Relaxed surfaces of La3Te4 (I-43d)

Miller indices refer to the conventional cell with roughly a = 9.6 Å. A slab's termination, or an adsorbate's site, needn't be the most stable one. Unless it was free, the lattice is the bulk crystal's, which may come from another functional.

A (211) slab (18 La and 24 Te atoms), relaxed in r2SCAN+rVV10 with the first 18 atoms held:
42
Lattice="8.3623 0 0 0 13.6557 0 0 0 27.2797" pbc="T T F"
Te 3.761 0 11.576
Te 7.942 6.828 11.576
Te 5.154 9.211 11.762
Te 0.973 11.272 11.762
Te 2.656 3.414 12.357
Te 6.837 3.414 12.357
La 0.697 0.853 12.85
La 4.878 5.974 12.85
Te 2.367 7.858 13.733
Te 6.548 12.625 13.733
La 7.665 9.388 13.835
La 3.484 11.095 13.835
La 4.878 1.707 14.328
La 0.697 5.121 14.328
Te 2.367 0 15.518
Te 6.548 6.828 15.518
Te 7.942 2.384 15.704
Te 3.761 4.444 15.704
Te 2.659 1.975 7.914
Te 6.84 4.853 7.914
Te 8.289 10.056 8.4
Te 4.108 10.427 8.4
La 6.161 7.76 8.997
La 1.98 12.724 8.997
Te 7.71 0.914 9.704
Te 3.529 5.914 9.704
La 4.949 2.928 9.765
La 0.768 3.9 9.765
La 2.159 8.654 10.43
La 6.341 11.829 10.43
Te 1.272 10.181 16.589
Te 5.453 10.302 16.589
La 3.496 7.562 16.775
La 7.677 12.921 16.775
La 2.129 2.495 17.66
La 6.31 4.332 17.66
Te 5.141 1.215 17.977
Te 0.96 5.613 17.977
La 7.508 8.243 18.086
La 3.327 12.24 18.086
Te 0.929 0.113 19.401
Te 5.11 6.715 19.401

A (211) slab (18 La and 24 Te atoms), relaxed in r2SCAN+rVV10 with the first 18 atoms held:
42
Lattice="8.3623 0 0 0 13.6557 0 0 0 27.4661" pbc="T T F"
Te 3.761 0 11.576
Te 7.942 6.828 11.576
Te 5.154 9.211 11.762
Te 0.973 11.272 11.762
Te 2.656 3.414 12.357
Te 6.837 3.414 12.357
La 0.697 0.853 12.85
La 4.878 5.974 12.85
Te 2.367 7.858 13.733
Te 6.548 12.625 13.733
La 7.665 9.388 13.835
La 3.484 11.095 13.835
La 4.878 1.707 14.328
La 0.697 5.121 14.328
Te 2.367 0 15.518
Te 6.548 6.828 15.518
Te 7.942 2.384 15.704
Te 3.761 4.444 15.704
Te 6.788 4.787 7.908
Te 8.292 10.019 8.397
Te 4.176 10.373 8.372
La 6.119 7.73 9.014
La 1.967 12.464 9.088
Te 7.949 0.988 9.615
Te 3.476 5.845 9.635
La 4.974 2.954 9.918
La 0.639 4.165 9.991
La 2.18 8.607 10.441
La 6.376 11.879 10.396
Te 1.15 10.316 16.216
Te 5.449 10.335 16.685
La 7.556 13.005 16.784
La 3.459 7.622 17.042
La 2.124 2.446 17.66
La 6.29 4.311 17.666
Te 0.948 5.523 17.871
Te 5.05 1.139 17.992
La 7.794 8.338 18.206
La 3.042 11.913 18.242
Te 0.809 0.161 19.392
Te 5.382 6.697 19.435
Te 2.162 9.194 19.614

A (100) slab (18 La and 24 Te atoms), relaxed in r2SCAN+rVV10 with the first 17 atoms held:
42
Lattice="9.656 0 0 0 9.656 0 0 0 30.124" pbc="T T F"
Te 5.557 5.557 12.648
Te 4.099 8.927 12.648
La 4.828 2.414 13.126
Te 7.971 1.685 13.605
Te 1.685 3.143 13.605
La 1.207 0 14.333
La 8.449 4.828 14.333
Te 1.685 6.513 15.062
Te 7.971 7.971 15.062
La 4.828 7.242 15.54
Te 4.099 0.729 16.019
Te 5.557 4.099 16.019
La 7.242 1.207 16.747
La 2.414 3.621 16.747
Te 0.729 0.729 17.476
Te 8.927 4.099 17.476
La 0 7.242 17.954
Te 8.614 3.971 7.894
La 9.583 6.828 8.577
Te 3.097 6.654 8.679
Te 6.646 7.923 8.719
La 5.872 4.844 9.498
La 3.923 9.611 9.625
Te 3.101 3.109 10.138
Te 6.507 1.712 10.288
La 9.591 2.576 10.706
Te 0.76 9.1 10.929
Te 8.92 5.635 11.359
La 2.438 6.05 11.859
La 7.297 8.522 11.872
Te 3.138 6.561 18.311
Te 6.529 7.927 18.316
La 5.852 4.89 19.38
La 3.828 9.59 19.399
Te 3.103 3.171 20.044
Te 6.57 1.655 20.05
La 0.006 2.416 20.086
Te 8.646 5.386 21.089
Te 1.017 9.093 21.08
La 2.105 6.056 21.188
La 7.56 8.426 21.199
Te 4.83 7.247 21.904

A (321) slab (24 La and 32 Te atoms), relaxed in r2SCAN+rVV10 with the first 27 atoms held:
56
Lattice="8.3623 0 0 -2.7874 20.8594 0 0 0 27.5204" pbc="T T F"
Te -0.421 12.299 11.691
La 6.272 9.498 11.758
Te -0.421 4.245 11.958
Te 2.656 0.745 12.08
Te 6.837 0.745 12.08
La 4.878 13.782 12.08
La -2.091 18.997 12.08
La 0.697 15.458 12.403
Te 5.154 6.55 12.592
Te 3.761 16.98 12.592
La 4.878 3.166 13.048
Te 0.973 8.574 12.981
Te 3.761 10.95 13.249
La 2.091 19.556 13.693
La 0.697 2.049 14.339
Te 2.367 4.849 14.272
Te -0.421 17.655 14.539
La -0.697 6.332 14.661
La 0.697 11.547 14.661
Te -1.526 14.155 14.661
Te 2.656 14.155 14.661
La 3.484 8.009 14.984
Te 6.548 9.53 15.173
Te 5.154 19.96 15.173
Te 3.761 1.124 15.562
La 4.878 16.576 15.629
Te 6.548 3.5 15.829
Te 6.77 2.989 8.002
Te 5.076 19.787 8.998
Te -0.091 8.08 9.458
Te 4.107 8.407 9.504
La 3.716 16.97 9.499
La 4.993 0.731 9.621
La 6.123 5.676 9.628
La 0.604 1.934 9.904
Te 3.462 3.659 9.887
Te 2.592 13.914 9.9
Te -1.785 15.993 10.415
La 1.971 10.521 10.518
Te 1.094 18.506 10.557
La 2.166 6.25 11.15
La 4.876 12.084 16.091
La 0.418 15.426 16.837
Te 2.566 10.251 17.12
Te 2.306 18.256 17.123
La -0.651 19.649 17.106
La 3.533 4.01 17.208
La 6.303 0.613 17.463
Te 1.364 6.498 17.503
Te 5.554 6.75 17.453
La -0.331 9.169 17.826
Te -0.67 12.366 17.817
Te 0.95 1.844 17.984
Te -1.867 16.997 18.33
La 7.506 4.469 18.583
Te 5.142 2.631 19.605

A (310) slab (24 La and 32 Te atoms), relaxed in r2SCAN+rVV10 with the first 22 atoms held:
56
Lattice="9.656 0 0 -4.828 15.2675 0 0 0 27.0115" pbc="T T F"
La 3.621 9.924 11.176
Te -1.685 5.502 11.479
La 2.414 1.908 12.321
La 4.828 5.725 12.321
Te 0.729 11.292 12.4
Te 8.927 1.066 12.545
Te 6.513 8.7 12.545
La 1.207 14.504 12.703
Te 1.685 5.041 12.861
Te 4.099 12.675 12.861
Te 5.557 2.448 13.005
La 0 8.015 13.085
La -2.414 11.832 13.085
Te 3.143 8.239 13.927
La -1.207 3.817 14.23
Te -1.685 14.662 14.532
La 2.414 11.069 15.375
La 4.828 14.886 15.375
Te 5.557 5.185 15.454
Te 1.685 2.593 15.598
Te -0.729 10.226 15.598
La 6.035 8.397 15.756
Te -1.429 5.176 7.848
La 3.613 0.873 8.523
Te 3.062 11.614 8.533
Te 0.714 1.887 9.13
La -2.442 7.815 9.415
Te 1.616 15.021 9.363
Te 4.111 7.195 9.528
La 0.115 12.017 9.467
La 1.232 5.327 9.621
Te -3.037 11.092 9.707
Te 4.128 3.577 9.809
Te 0.617 8.546 9.899
La 7.34 2.751 10.034
La 4.668 14.003 9.991
Te -1.769 14.311 10.926
Te 1.664 14.189 15.814
Te -0.716 6.563 15.859
Te 5.577 11.641 15.995
La 4.891 1.946 16.236
La 2.43 5.703 16.322
Te 8.008 2.22 17.281
La -1.358 13.059 17.289
Te 3.259 8.518 17.545
La 7.109 5.279 18.248
La 0.187 8.603 18.269
La 1.482 2.284 18.683
Te 4.126 4.127 18.688
Te -4.205 14.236 18.744
La 2.312 14.701 18.781
La 4.652 10.98 18.87
Te 1.387 11.651 18.861
Te 4.162 0.388 19.028
Te 6.757 8.477 19.055
Te 0.526 5.42 19.219

A (332) slab (30 La and 40 Te atoms), relaxed in r2SCAN+rVV10 with the first 34 atoms held:
70
Lattice="13.6557 0 0 0 16.0127 0 0 0 27.4866" pbc="T T F"
Te 6.828 6.042 11.432
Te 6.828 14.049 11.432
La 11.095 2.547 11.476
La 2.56 10.554 11.476
Te 7.858 1.525 11.937
Te 5.797 9.531 11.937
La 12.802 7.642 11.991
La 0.853 15.649 11.991
Te 10.242 5.465 12.656
Te 3.414 13.472 12.656
Te 4.444 3.708 12.967
Te 9.211 11.714 12.967
La 5.121 0.364 13.277
La 8.535 8.37 13.277
Te 0 2.403 13.491
La 4.267 6.915 13.535
Te 0 10.41 13.491
La 9.388 14.921 13.535
La 7.681 4.003 14.049
Te 1.03 5.892 13.996
La 5.974 12.01 14.049
Te 12.625 13.898 13.996
Te 10.242 1.826 14.715
Te 3.414 9.833 14.715
Te 2.384 0.069 15.025
Te 11.272 8.075 15.025
La 11.949 4.731 15.336
La 1.707 12.737 15.336
Te 6.828 6.77 15.549
Te 6.828 14.777 15.549
La 2.56 3.275 15.593
La 11.095 11.282 15.593
Te 5.797 2.252 16.055
Te 7.858 10.259 16.055
Te 5.898 0.225 7.895
Te 7.758 8.232 7.895
Te 3.795 4.863 8.542
Te 9.861 12.869 8.542
Te 9.092 3.036 8.791
Te 4.563 11.043 8.791
La 5.042 7.701 9.256
La 8.613 15.707 9.256
La 9.485 6.119 9.535
La 4.171 14.126 9.535
La 5.863 2.911 9.788
La 7.792 10.917 9.788
Te 12.654 5.03 9.864
Te 1.001 13.036 9.864
Te 3.18 1.12 10.544
Te 10.476 9.127 10.544
Te 2.209 7.539 10.861
Te 11.446 15.545 10.861
La 1.854 4.278 11.07
La 11.801 12.284 11.07
La 12.837 0.457 15.953
La 0.818 8.463 15.953
Te 3.279 6.313 17.006
Te 10.377 14.32 17.006
La 8.498 1.018 17.25
Te 9.235 4.328 17.346
La 5.158 9.024 17.25
Te 4.421 12.334 17.346
Te 0.012 3.071 17.498
La 9.095 7.554 17.455
Te 13.644 11.077 17.498
La 4.561 15.561 17.455
La 6.093 4.962 17.931
La 7.562 12.969 17.931
Te 6.778 7.603 19.578
Te 6.878 15.609 19.578
